Relaxed structures: R-3m Ba3Nb2O8(01-12) on Pbam Bi2Al4O9(100)

3 cells of Ba3Nb2O8(01-12) on 3 of Bi2Al4O9(100), with [20-2-1] along [01-1]; the film is strained by +1.5% and −4.7% in the plane and +0.9% along its normal. The learned potential PET-MAD placed the film on the substrate, for up to three pairs of terminations. DFT then relaxed up to 6 Å on each side of the interface, with the rest of the substrate held and the rest of the film rigid, and the same atoms of each slab alone.

The interface (60 Al, 36 Ba, 30 Bi, 24 Nb and 231 O atoms), relaxed in r2SCAN+rVV10:
381
Lattice="5.6766 8.1016 0 -11.3532 8.1016 0 0 0 53.76" pbc="T T F"
Bi 0.001 1.065 6.89
Bi -5.675 9.166 6.89
Bi 0.001 9.166 6.89
O -5.676 7.503 8.103
O 0.001 7.503 8.103
O -5.676 15.604 8.103
O -1.372 1.779 8.219
O -9.983 9.891 8.214
O -7.049 9.881 8.219
O -4.306 9.891 8.214
O -1.372 9.881 8.219
O 1.371 9.891 8.214
O -8.516 7.452 8.305
O -2.84 7.452 8.305
O 2.837 7.452 8.305
Al -2.839 2.262 8.987
Al -8.516 10.364 8.987
Al -2.839 10.364 8.987
Al -9.917 7.83 9.268
Al -7.113 7.832 9.265
Al -4.24 7.83 9.268
Al -1.436 7.832 9.265
Al 1.436 7.83 9.268
Al 4.241 7.832 9.265
O -2.839 3.84 9.608
O -8.516 11.942 9.608
O -2.839 11.942 9.608
O -0.001 0.478 10.341
O -5.678 8.58 10.341
O -0.001 8.58 10.341
O -8.52 9.054 10.308
O -2.843 9.054 10.308
O 2.834 9.054 10.308
O -7.126 6.402 10.411
O -4.228 6.399 10.41
O -1.449 6.402 10.411
O 1.448 6.399 10.41
O 4.227 6.402 10.411
O -4.228 14.501 10.41
Al -2.838 5.299 10.534
Al 2.839 5.299 10.534
Al -2.838 13.4 10.534
Bi 0 2.693 10.66
Bi -5.677 10.794 10.66
Bi 0 10.794 10.66
Bi -5.677 6.749 11.935
Bi -0.001 6.749 11.935
Bi -5.677 14.851 11.935
O -5.676 4.592 12.122
O 0 4.592 12.122
Al -8.516 9.42 12.079
Al -2.839 9.42 12.079
Al 2.837 9.42 12.079
O -5.677 12.694 12.122
O -2.839 4.758 12.202
O 2.838 4.758 12.202
O -2.839 12.86 12.202
O -1.408 2.356 12.255
O 1.406 2.356 12.258
O -7.085 10.458 12.255
O -4.27 10.458 12.258
O -1.408 10.458 12.255
O 1.406 10.458 12.258
Al -4.199 4.051 13.223
Al -1.477 4.051 13.223
Al 1.477 4.051 13.223
O -8.515 8.102 13.223
O -2.838 8.102 13.223
O 2.838 8.102 13.223
Al -7.154 12.152 13.223
Al -4.199 12.152 13.223
Al -1.477 12.152 13.223
O -7.098 5.721 14.197
O -4.256 5.721 14.197
O -1.421 5.721 14.197
O 1.421 5.721 14.197
O -7.098 13.822 14.197
O -4.256 13.822 14.197
O -2.838 3.345 14.281
O 0 3.497 14.325
O -8.515 11.447 14.281
O -2.838 11.447 14.281
O -5.677 11.598 14.325
O 0 11.598 14.325
Al -8.515 6.788 14.368
Al -2.838 6.788 14.368
Al 2.838 6.788 14.368
Bi 0 1.337 14.508
Bi -5.677 9.439 14.508
Bi 0 9.439 14.508
Bi -5.677 5.388 15.786
Bi 0 5.388 15.786
Bi -5.677 13.49 15.786
Al -2.838 2.737 15.926
Al -8.515 10.839 15.926
Al -2.838 10.839 15.926
O -8.515 7.396 16.013
O -2.838 7.396 16.013
O 2.838 7.396 16.013
O -5.677 7.547 15.969
O 0 7.547 15.969
O -5.677 15.649 15.969
O -1.421 1.67 16.097
O -9.932 9.771 16.097
O -7.098 9.771 16.097
O -4.256 9.771 16.097
O -1.421 9.771 16.097
O 1.421 9.771 16.097
O -2.838 4.051 17.071
O 2.838 4.051 17.071
Al -9.876 8.102 17.071
Al -7.154 8.102 17.071
Al -4.199 8.102 17.071
Al -1.477 8.102 17.071
Al 1.477 8.102 17.071
Al 4.199 8.102 17.071
O -2.838 12.152 17.071
O -7.098 6.432 18.044
O -4.256 6.432 18.044
O -1.421 6.432 18.044
O 1.421 6.432 18.044
O 4.256 6.432 18.044
O -4.256 14.533 18.044
O -8.515 8.807 18.128
O -2.838 8.807 18.128
O 2.838 8.807 18.128
O 0 0.554 18.172
Al -2.838 5.364 18.215
Al 2.838 5.364 18.215
O -5.677 8.656 18.172
O 0 8.656 18.172
Al -2.838 13.466 18.215
Bi 0 2.713 18.355
Bi -5.677 10.815 18.355
Bi 0 10.815 18.355
Bi -5.677 6.764 19.634
Bi 0 6.764 19.634
Bi -5.677 14.866 19.634
O -5.677 4.605 19.817
O 0 4.605 19.817
Al -8.515 9.415 19.774
Al -2.838 9.415 19.774
Al 2.838 9.415 19.774
O -5.677 12.707 19.817
O -1.421 2.381 19.945
O 1.421 2.381 19.945
O -2.838 4.757 19.861
O 2.838 4.757 19.861
O -7.098 10.482 19.945
O -4.256 10.482 19.945
O -1.421 10.482 19.945
O 1.421 10.482 19.945
O -2.838 12.858 19.861
Al -4.199 4.051 20.919
Al -1.477 4.051 20.919
Al 1.477 4.051 20.919
O -8.515 8.102 20.919
O -2.838 8.102 20.919
O 2.838 8.102 20.919
Al -7.154 12.152 20.919
Al -4.199 12.152 20.919
Al -1.477 12.152 20.919
O 1.382 5.736 21.833
O -2.821 3.375 21.922
O -7.075 5.735 21.894
O -4.271 5.746 21.856
O -1.411 5.736 21.915
O -4.271 13.825 21.88
O -7.12 13.852 21.896
O -0.004 3.498 22.035
Al -8.516 6.765 22.029
O -8.507 11.458 21.985
O -2.835 11.455 21.984
O -5.678 11.608 22.026
O -0.013 11.606 22.013
Al -2.842 6.782 22.057
Al 2.791 6.771 22.051
Bi -0.098 9.454 22.134
Bi 0.022 1.327 22.187
Bi -5.692 9.458 22.303
Al -2.787 2.785 23.549
Bi -5.636 5.423 23.482
Bi 0.011 5.389 23.493
O 1.486 9.825 23.536
Bi -5.707 13.508 23.476
Al -2.8 10.812 23.621
O -1.457 1.624 23.724
O 0.049 7.596 23.699
O -9.875 9.721 23.717
Al -8.532 10.883 23.657
O -5.7 15.697 23.666
O -8.518 7.117 23.782
O -2.894 7.145 23.812
O -5.636 7.62 23.811
O -1.422 9.709 23.764
O -4.219 9.769 23.822
O 2.64 7.102 23.867
O -7.114 9.791 23.856
O -2.785 4.17 24.573
O 2.651 4.232 24.648
Al 1.444 8.434 24.596
Al -9.891 8.226 24.808
O -2.688 12.157 24.756
Al -4.161 8.251 24.922
Al 4.339 8.294 24.884
Al -1.263 8.118 24.997
Al -7.031 8.228 24.951
Al -2.71 5.789 25.098
Al -2.804 13.852 25.085
Al 2.746 5.831 25.261
O -4.354 14.411 25.611
O -7 6.363 25.71
O -1.213 6.378 25.682
O 4.322 6.434 25.655
O -4.191 6.333 25.826
O -8.497 8.685 25.831
O -2.717 8.792 25.838
O 2.814 8.794 25.752
O 0.211 8.849 25.89
O 0.072 0.512 25.988
O -5.617 8.549 26.201
O 1.729 6.341 26.608
Ba -1.762 10.608 27.16
Bi -5.658 14.911 27.179
Bi -5.539 6.746 27.313
Bi 1.616 8.307 27.524
O -3.287 14.012 28.194
O 0.714 2.282 28.289
Ba 0.551 4.859 28.318
Ba -8.562 8.659 28.304
O -0.845 8.423 28.412
O -3.819 7.542 28.613
O 3.873 8.551 28.697
O -5.882 12.834 28.711
Nb -2.094 7.479 29.338
O -3.371 11.07 29.308
Nb -4.124 12.797 29.291
Nb -0.444 1.491 29.458
O -1.522 5.745 29.738
O 1.501 6.992 29.928
O -6.055 4.379 30.027
O -6.936 7.297 30.152
O -10.749 8.322 30.287
O -7.543 9.926 30.269
O 2.231 4.413 30.394
Ba -5.015 9.196 30.398
Ba -3.38 3.98 30.506
O 0.89 9.926 30.464
O -0.973 2.826 30.634
Ba 4.238 6.317 30.587
O -2.401 8.394 30.9
O -4.266 13.49 30.986
Nb -6.285 5.854 31.097
Nb 1.358 8.323 31.215
Nb -8.261 11.206 31.363
O -4.589 6.268 31.731
Ba -1.394 10.623 31.814
O 2.99 8.461 32.078
Ba 0.286 5.058 32.248
Ba -9.108 7.684 32.25
O -6.906 12.011 32.321
O -7.415 5.365 32.488
O 0.054 7.846 32.454
O -9.551 10.538 32.519
O -2.274 4.238 32.883
O -4.202 9.667 32.855
O -5.992 15.005 32.946
Ba -0.727 1.657 33.225
Ba -2.592 7.191 33.245
Ba -4.537 12.486 33.343
O 0.58 11.259 33.422
O 2.409 5.832 33.538
O -7.021 8.576 33.493
Nb -3.535 3.755 34.182
Nb 4.034 6.456 34.182
Nb -5.427 9.156 34.182
O 0.264 3.525 34.931
O -0.722 6.298 34.934
O -1.629 8.926 34.931
O -10.183 8.999 34.934
O -2.614 11.699 34.934
O -3.521 14.327 34.931
Ba -6.513 5.713 35.094
Ba 1.056 8.414 35.094
Ba -8.405 11.114 35.094
O -2.86 2.436 35.268
O -3.829 5.212 35.261
O -4.752 7.837 35.268
O 3.74 7.913 35.261
O -5.721 10.613 35.261
O -6.644 13.238 35.268
Nb -0.037 4.979 36.014
Nb -9.498 7.68 36.014
Nb -1.929 10.38 36.014
O 1.557 5.534 36.765
O -7.904 8.235 36.765
O -0.335 10.935 36.765
Ba -0.957 1.622 37.002
Ba -2.849 7.023 37.002
Ba -4.742 12.424 37.002
O -1.299 4.533 37.299
O -3.192 9.934 37.299
O -5.084 15.335 37.299
O -5.394 6.114 37.615
O 2.175 8.814 37.615
O -7.286 11.515 37.615
Ba -3.846 3.637 37.916
Ba 3.723 6.337 37.916
Ba -5.738 9.038 37.916
O 1.199 2.434 38.159
O -0.693 7.835 38.159
O -2.585 13.236 38.159
Nb -6.659 5.678 38.902
Nb 0.91 8.379 38.902
Nb -8.551 11.079 38.902
O -1.954 2.82 39.653
O -2.861 5.448 39.651
O 4.708 8.149 39.651
O -3.846 8.221 39.653
O -4.753 10.849 39.651
O -5.738 13.622 39.653
Ba -0.177 4.936 39.814
Ba -9.638 7.637 39.814
Ba -2.069 10.337 39.814
O -5.985 4.36 39.988
O 2.508 4.435 39.981
O -6.953 7.135 39.981
O 1.584 7.06 39.988
O -7.877 9.761 39.988
O 0.616 9.836 39.981
Nb -1.27 1.501 40.733
Nb -3.162 6.902 40.733
Nb -5.054 12.303 40.733
O 0.324 2.099 41.438
O -1.569 7.5 41.438
O -3.461 12.901 41.438
Ba -4.075 3.545 41.68
Ba 3.494 6.245 41.68
Ba -5.968 8.946 41.68
O -4.402 6.401 42.044
O 3.167 9.102 42.044
O -6.294 11.802 42.044
O 0.841 5.463 42.347
O -8.62 8.163 42.347
O -1.051 10.864 42.347
Ba -7.012 5.582 42.669
Ba 0.557 8.283 42.669
Ba -8.904 10.983 42.669
O -1.88 4.263 42.868
O -3.772 9.664 42.868
O -5.664 15.065 42.868
Nb -0.355 4.937 43.666
Nb -9.816 7.637 43.666
Nb -2.247 10.338 43.666
O 3.284 5.007 44.09
O -6.177 7.707 44.09
O 1.392 10.408 44.09
Ba -1.523 1.655 44.453
Ba -3.415 7.056 44.453
Ba -5.307 12.457 44.453
O 0.461 3.571 44.592
O -1.431 8.972 44.592
O -3.324 14.373 44.592
O -0.717 6.418 44.703
O -10.178 9.119 44.703
O -2.609 11.819 44.703
O -5.139 5.088 45.12
O 2.43 7.789 45.12
O -7.031 10.489 45.12
Nb -4.346 3.425 45.573
Nb 3.223 6.125 45.573
Nb -6.238 8.826 45.573
O -2.58 3.509 46.018
O -4.472 8.91 46.018
O -6.364 14.311 46.018
Ba -7.361 5.471 46.4
Ba 0.207 8.172 46.4
Ba -9.254 10.872 46.4
O 2.184 5.306 46.856
O -7.277 8.006 46.856
O 0.292 10.707 46.856

The strained slab of R-3m Ba3Nb2O8(01-12) alone (36 Ba, 24 Nb and 96 O atoms), relaxed in r2SCAN+rVV10:
156
Lattice="5.6766 8.1016 0 -11.3532 8.1016 0 0 0 32" pbc="T T F"
O 0.543 2.628 6.594
O -1.343 8.027 6.597
O -3.227 13.418 6.597
Ba 0.662 5.171 7.046
Ba -8.796 7.863 7.05
Ba -1.232 10.572 7.048
O -2.222 1.658 7.46
O -4.116 7.07 7.453
O -6.004 12.47 7.452
Nb -0.461 1.799 7.896
Nb -2.355 7.201 7.894
Nb -4.244 12.6 7.896
O -1.548 5.545 8.355
O -11.002 8.249 8.36
O -3.439 10.947 8.365
O 1.582 6.903 8.765
O -7.879 9.604 8.761
O -0.309 12.305 8.763
O 2.283 4.349 8.856
O -7.178 7.049 8.861
O 0.389 9.75 8.858
Ba -3.279 3.555 9.023
Ba 4.291 6.258 9.02
Ba -5.172 8.957 9.025
O -0.535 2.923 9.369
O -2.428 8.321 9.37
O -4.318 13.728 9.366
Nb -6.364 5.687 9.792
Nb 1.204 8.389 9.791
Nb -8.255 11.09 9.788
O -4.864 6.388 10.614
O 2.703 9.092 10.615
O -6.753 11.792 10.607
Ba 0.308 5.05 10.788
Ba -9.155 7.752 10.789
Ba -1.586 10.449 10.79
O 0 7.868 11.1
O -9.459 10.57 11.099
O -1.892 13.267 11.101
O -2.298 4.228 11.424
O -4.19 9.629 11.425
O -6.084 15.03 11.423
Ba -0.742 1.686 11.783
Ba -2.634 7.086 11.783
Ba -4.525 12.488 11.781
O 2.422 5.854 12.032
O -7.038 8.555 12.03
O 0.53 11.256 12.031
Nb -3.545 3.728 12.728
Nb 4.024 6.428 12.728
Nb -5.437 9.129 12.728
O 0.253 3.497 13.477
O -0.732 6.27 13.479
O -1.639 8.898 13.477
O -10.193 8.971 13.479
O -2.624 11.671 13.479
O -3.531 14.299 13.477
Ba -6.524 5.686 13.64
Ba 1.045 8.386 13.64
Ba -8.416 11.087 13.64
O -2.87 2.409 13.814
O -3.839 5.185 13.807
O -4.763 7.81 13.814
O 3.73 7.885 13.807
O -5.731 10.586 13.807
O -6.655 13.211 13.814
Nb -0.048 4.952 14.56
Nb -9.509 7.652 14.56
Nb -1.94 10.353 14.56
O 1.546 5.506 15.311
O -7.915 8.207 15.311
O -0.346 10.908 15.311
Ba -0.968 1.594 15.548
Ba -2.86 6.995 15.548
Ba -4.752 12.396 15.548
O -1.31 4.506 15.845
O -3.202 9.907 15.845
O -5.094 15.308 15.845
O -5.405 6.086 16.161
O 2.164 8.786 16.161
O -7.297 11.487 16.161
Ba -3.856 3.609 16.462
Ba 3.712 6.31 16.462
Ba -5.749 9.01 16.462
O 1.189 2.406 16.705
O -0.703 7.807 16.705
O -2.596 13.208 16.705
Nb -6.67 5.651 17.448
Nb 0.899 8.351 17.448
Nb -8.562 11.052 17.448
O -1.965 2.793 18.199
O -2.872 5.42 18.197
O 4.697 8.121 18.197
O -3.857 8.194 18.199
O -4.764 10.821 18.197
O -5.749 13.595 18.199
Ba -0.187 4.908 18.36
Ba -9.648 7.609 18.36
Ba -2.079 10.309 18.36
O -5.995 4.332 18.534
O 2.497 4.407 18.527
O 1.574 7.032 18.534
O -6.964 7.108 18.527
O -7.887 9.733 18.534
O 0.605 9.808 18.527
Nb -1.28 1.474 19.279
Nb -3.172 6.875 19.279
Nb -5.064 12.276 19.279
O 0.313 2.071 19.984
O -1.579 7.472 19.984
O -3.471 12.873 19.984
Ba -4.086 3.517 20.226
Ba 3.483 6.217 20.226
Ba -5.978 8.918 20.226
O -4.412 6.373 20.59
O 3.157 9.074 20.59
O -6.304 11.774 20.59
O 0.831 5.435 20.893
O -8.63 8.136 20.893
O -1.062 10.836 20.893
Ba -7.023 5.554 21.215
Ba 0.546 8.255 21.215
Ba -8.915 10.955 21.215
O -1.89 4.236 21.415
O -3.782 9.636 21.415
O -5.674 15.038 21.415
Nb -0.365 4.909 22.212
Nb -9.826 7.61 22.212
Nb -2.257 10.31 22.212
O 3.273 4.979 22.636
O -6.188 7.68 22.636
O 1.381 10.38 22.636
Ba -1.533 1.627 22.999
Ba -3.426 7.028 22.999
Ba -5.318 12.429 22.999
O 0.45 3.543 23.138
O -1.442 8.944 23.138
O -3.334 14.345 23.138
O -0.728 6.391 23.249
O -10.189 9.091 23.249
O -2.62 11.792 23.249
O -5.149 5.061 23.666
O 2.42 7.761 23.666
O -7.041 10.462 23.666
Nb -4.356 3.397 24.119
Nb 3.212 6.098 24.119
Nb -6.249 8.798 24.119
O -2.591 3.481 24.564
O -4.483 8.882 24.564
O -6.375 14.283 24.564
Ba -7.372 5.444 24.946
Ba 0.197 8.144 24.946
Ba -9.264 10.845 24.946
O 2.174 5.278 25.402
O -7.287 7.979 25.402
O 0.282 10.679 25.402
